Relaxed structures from a DFT study of the reaction GeH4(g) → GeH3* + H* (dissociative adsorption) at the two atoms of one dimer (bare Ge and bare Ge) on clean Si0.75Ge0.25(001)-2×1, strained to the lattice of Si (−1.0%)

They can include metastable forms and reference structures, such as a clean host or a free molecule. Learned potentials proposed many of the starting structures, and made any amorphous part.

A slab (Ge30H36Si83), relaxed in r2SCAN+rVV10 with the first 64 atoms held:
149
Lattice="15.3748 0 0 0 15.3748 0 0 0 25" pbc="T T F"
H 1.922 0.796 6.033
H 5.766 0.796 6.033
H 9.609 0.796 6.033
H 13.453 0.758 6
H 1.922 3.047 6.033
H 5.766 3.047 6.033
H 9.609 3.047 6.033
H 13.453 3.085 6
H 1.922 4.64 6.033
H 5.766 4.64 6.033
H 9.609 4.602 6
H 13.453 4.602 6
H 1.922 6.891 6.033
H 5.766 6.891 6.033
H 9.609 6.929 6
H 13.453 6.929 6
H 1.922 8.446 6
H 5.766 8.483 6.033
H 9.609 8.483 6.033
H 13.453 8.483 6.033
H 5.766 10.735 6.033
H 9.609 10.735 6.033
H 13.453 10.735 6.033
H 1.922 10.773 6
H 1.922 12.327 6.033
H 5.766 12.327 6.033
H 9.609 12.327 6.033
H 13.453 12.327 6.033
H 1.922 14.579 6.033
H 5.766 14.579 6.033
H 9.609 14.579 6.033
H 13.453 14.579 6.033
Si 1.922 1.922 7.009
Si 5.766 1.922 7.009
Si 9.609 1.922 7.009
Ge 13.453 1.922 7.009
Si 1.922 5.766 7.009
Si 5.766 5.766 7.009
Ge 9.609 5.766 7.009
Ge 13.453 5.766 7.009
Ge 1.922 9.609 7.009
Si 5.766 9.609 7.009
Si 9.609 9.609 7.009
Si 13.453 9.609 7.009
Si 1.922 13.453 7.009
Si 5.766 13.453 7.009
Si 9.609 13.453 7.009
Si 13.453 13.453 7.009
Si 0 1.922 8.391
Ge 3.844 1.922 8.391
Si 7.687 1.922 8.391
Si 11.531 1.922 8.391
Ge 0 5.766 8.391
Si 3.844 5.766 8.391
Si 7.687 5.766 8.391
Si 11.531 5.766 8.391
Si 0 9.609 8.391
Si 3.844 9.609 8.391
Si 7.687 9.609 8.391
Si 11.531 9.609 8.391
Ge 0 13.453 8.391
Ge 3.844 13.453 8.391
Si 7.687 13.453 8.391
Si 11.531 13.453 8.391
Si 7.607 3.849 9.743
Si 11.558 3.842 9.738
Si 7.657 11.527 9.745
Si 11.533 11.531 9.737
Si 7.675 0.001 9.761
Ge 11.586 0 9.795
Si 15.357 0.025 9.774
Si 15.322 3.815 9.773
Si 3.841 3.867 9.77
Si 0.021 7.714 9.764
Si 3.895 7.691 9.75
Ge 7.671 7.684 9.796
Ge 11.579 7.686 9.783
Si 3.841 11.51 9.763
Si 15.348 11.508 9.763
Ge 3.907 15.372 9.841
Si 1.963 7.696 11.044
Si 9.596 11.516 11.033
Si 1.908 0.01 11.079
Si 9.6 -0.001 11.081
Si 1.888 3.839 11.054
Ge 9.578 3.845 11.057
Si 9.638 7.679 11.119
Si 1.903 11.531 11.055
Si 13.422 3.804 11.197
Si 5.725 3.851 11.193
Si 5.752 7.691 11.224
Ge 13.432 11.535 11.222
Ge 5.745 11.555 11.228
Si 13.508 0.007 11.251
Ge 13.529 7.712 11.266
Si 5.84 15.356 11.26
Si 1.906 1.925 12.4
Si 9.593 1.905 12.431
Si 1.905 5.769 12.375
Si 1.919 9.611 12.394
Si 9.633 9.618 12.403
Si 9.589 13.432 12.367
Si 1.92 13.46 12.391
Si 9.627 5.769 12.451
Si 13.406 1.919 12.635
Si 13.496 13.474 12.647
Ge 5.729 1.937 12.654
Ge 13.46 5.707 12.677
Ge 5.727 5.766 12.659
Ge 5.77 9.588 12.703
Si 13.455 9.639 12.703
Si 5.785 13.474 12.69
Si 3.693 1.827 13.944
Si 11.42 1.826 13.929
Si 0.13 5.641 13.945
Si 3.686 5.871 13.938
Si 11.448 9.496 13.95
Si 0.103 9.737 13.935
Si 7.847 9.759 13.927
Si 0.108 13.335 13.93
Si 7.811 13.339 13.93
Si 3.745 13.597 13.908
Ge 11.456 13.556 13.932
Ge 0.043 2.023 13.964
Ge 7.76 2.04 14.034
Ge 7.793 5.66 14
Si 11.442 5.858 13.975
Si 3.707 9.461 13.953
Si 2.818 3.848 14.675
Si 10.572 3.846 14.71
Si 0.956 7.693 14.66
Ge 2.871 11.541 14.734
Si 10.531 11.504 14.672
Si 0.978 15.349 14.7
Si 8.696 15.359 14.68
Ge 8.651 7.742 14.911
Si 10.913 0.026 15.416
Si 3.16 7.668 15.403
Si 0.574 11.537 15.427
Si 8.312 11.544 15.412
Ge 3.266 0.004 15.536
Si 0.619 3.87 15.455
Ge 11.094 7.693 15.592
Ge 8.32 3.857 15.665
H 5.853 9.033 16.619
H 8.03 7.847 16.729
H 5.958 6.53 17.017
Ge 6.555 7.889 17.321
H 6.756 8.136 18.806

A slab (Ge30H36Si83), relaxed in r2SCAN+rVV10 with the first 64 atoms held:
149
Lattice="15.3748 0 0 0 15.3748 0 0 0 25" pbc="T T F"
H 1.922 0.796 6.033
H 5.766 0.796 6.033
H 9.609 0.796 6.033
H 13.453 0.758 6
H 1.922 3.047 6.033
H 5.766 3.047 6.033
H 9.609 3.047 6.033
H 13.453 3.085 6
H 1.922 4.64 6.033
H 5.766 4.64 6.033
H 9.609 4.602 6
H 13.453 4.602 6
H 1.922 6.891 6.033
H 5.766 6.891 6.033
H 9.609 6.929 6
H 13.453 6.929 6
H 1.922 8.446 6
H 5.766 8.483 6.033
H 9.609 8.483 6.033
H 13.453 8.483 6.033
H 5.766 10.735 6.033
H 9.609 10.735 6.033
H 13.453 10.735 6.033
H 1.922 10.773 6
H 1.922 12.327 6.033
H 5.766 12.327 6.033
H 9.609 12.327 6.033
H 13.453 12.327 6.033
H 1.922 14.579 6.033
H 5.766 14.579 6.033
H 9.609 14.579 6.033
H 13.453 14.579 6.033
Si 1.922 1.922 7.009
Si 5.766 1.922 7.009
Si 9.609 1.922 7.009
Ge 13.453 1.922 7.009
Si 1.922 5.766 7.009
Si 5.766 5.766 7.009
Ge 9.609 5.766 7.009
Ge 13.453 5.766 7.009
Ge 1.922 9.609 7.009
Si 5.766 9.609 7.009
Si 9.609 9.609 7.009
Si 13.453 9.609 7.009
Si 1.922 13.453 7.009
Si 5.766 13.453 7.009
Si 9.609 13.453 7.009
Si 13.453 13.453 7.009
Si 0 1.922 8.391
Ge 3.844 1.922 8.391
Si 7.687 1.922 8.391
Si 11.531 1.922 8.391
Ge 0 5.766 8.391
Si 3.844 5.766 8.391
Si 7.687 5.766 8.391
Si 11.531 5.766 8.391
Si 0 9.609 8.391
Si 3.844 9.609 8.391
Si 7.687 9.609 8.391
Si 11.531 9.609 8.391
Ge 0 13.453 8.391
Ge 3.844 13.453 8.391
Si 7.687 13.453 8.391
Si 11.531 13.453 8.391
Si 7.608 3.848 9.742
Si 11.564 3.842 9.738
Si 3.897 7.691 9.747
Si 7.656 11.529 9.743
Si 11.533 11.53 9.74
Si 7.673 0.002 9.763
Ge 11.586 0.001 9.796
Si 15.356 0.026 9.778
Si 15.33 3.816 9.777
Si 3.846 3.867 9.771
Si 0.025 7.713 9.764
Ge 7.658 7.683 9.792
Ge 11.565 7.687 9.78
Si 3.85 11.509 9.765
Si 15.356 11.508 9.764
Ge 3.902 15.371 9.841
Si 1.967 7.695 11.043
Si 9.593 11.522 11.035
Si 1.905 0.01 11.085
Si 9.602 0 11.083
Si 1.897 3.839 11.059
Ge 9.584 3.841 11.052
Si 9.623 7.683 11.113
Si 1.912 11.532 11.056
Si 13.428 3.801 11.2
Si 5.728 3.86 11.197
Si 5.745 7.689 11.231
Ge 5.751 11.543 11.237
Ge 13.436 11.541 11.221
Si 13.505 0.01 11.258
Ge 13.517 7.713 11.251
Si 5.834 15.354 11.26
Si 1.908 1.925 12.405
Si 9.588 1.906 12.436
Si 1.917 5.768 12.374
Si 9.564 5.771 12.437
Si 1.929 9.614 12.385
Si 9.557 9.619 12.4
Si 9.585 13.435 12.373
Si 1.919 13.458 12.395
Ge 5.72 1.936 12.647
Si 13.406 1.923 12.648
Ge 13.494 5.719 12.67
Ge 5.747 5.766 12.673
Ge 5.787 9.579 12.719
Si 13.487 9.631 12.69
Si 5.777 13.471 12.687
Si 13.498 13.475 12.654
Si 11.415 1.82 13.941
Si 0.166 5.663 13.942
Si 11.443 5.725 13.937
Si 3.698 5.887 13.938
Si 3.712 9.443 13.949
Si 11.445 9.62 13.89
Si 0.139 9.718 13.919
Si 0.109 13.331 13.937
Si 7.801 13.34 13.929
Si 3.74 13.588 13.913
Ge 11.456 13.571 13.941
Si 3.692 1.831 13.95
Ge 0.047 2.027 13.973
Ge 7.746 2.038 14.032
Ge 7.802 5.771 14.046
Si 7.845 9.632 14.002
Si 10.464 3.785 14.738
Si 2.836 3.864 14.675
Ge 2.874 11.521 14.73
Si 10.454 11.564 14.687
Si 0.979 15.349 14.706
Si 8.682 15.357 14.677
Si 0.948 7.698 14.809
Ge 10.387 7.684 14.819
Si 10.9 0.028 15.422
Si 0.632 3.883 15.447
Si 0.572 11.52 15.419
Si 8.252 11.524 15.391
Ge 3.265 0.001 15.536
Si 3.243 7.669 15.457
Ge 8.063 7.758 15.582
Ge 8.227 3.879 15.659
H 13.223 7.925 16.176
H 0.311 7.719 16.51
Ge 14.276 7.706 17.251
H 14.186 6.337 17.893
H 14.358 8.851 18.24
